Relaxed structures: Fm-3m Rh(100) on Fm-3m ScAs(100)

2 cells of Rh(100) on 1 of ScAs(100), with [010] along [011]; the film is strained by +1.9% and +1.9% in the plane and −1.6% along its normal. The learned potential PET-MAD placed the film on the substrate, for up to three pairs of terminations. DFT then relaxed up to 6 Å on each side of the interface, with the rest of the substrate held and the rest of the film rigid, and the same atoms of each slab alone.

The interface (As5Rh14Sc5), relaxed in r2SCAN+rVV10:
24
Lattice="3.868 0 0 0 3.868 0 0 0 38.4" pbc="T T F"
As 1.936 1.936 7.237
Sc 3.866 0.005 7.418
Sc 1.934 1.936 10.036
As 3.867 0.001 10.057
Sc 0 0 12.775
As 1.934 1.934 12.775
As 0 0.001 15.493
Sc 1.934 1.935 15.478
Sc 0.001 0.002 18.133
As 1.935 1.936 18.468
Rh 1.935 0.002 20.102
Rh 0.001 1.936 20.102
Rh 1.935 1.936 21.976
Rh 0.001 0.002 22.072
Rh 1.935 0.002 23.851
Rh 0.001 1.936 23.851
Rh 0.001 0.002 25.709
Rh 1.935 1.936 25.709
Rh 1.934 0.002 27.573
Rh 0 1.936 27.573
Rh 3.867 0.001 29.437
Rh 1.933 1.934 29.437
Rh 1.936 0.001 31.194
Rh 0.002 1.935 31.194

The strained slab of Fm-3m Rh(100) alone (Rh14), relaxed in r2SCAN+rVV10:
14
Lattice="3.868 0 0 0 3.868 0 0 0 24" pbc="T T F"
Rh 1.935 0.001 6.503
Rh 0.001 1.935 6.503
Rh 0 0.001 8.279
Rh 1.934 1.935 8.279
Rh 1.934 0.001 10.145
Rh 0 1.935 10.145
Rh 0.001 0.001 11.999
Rh 1.935 1.935 11.999
Rh 1.934 0.002 13.863
Rh 0 1.936 13.863
Rh 3.867 0 15.727
Rh 1.933 1.934 15.727
Rh 1.936 0 17.484
Rh 0.002 1.934 17.484
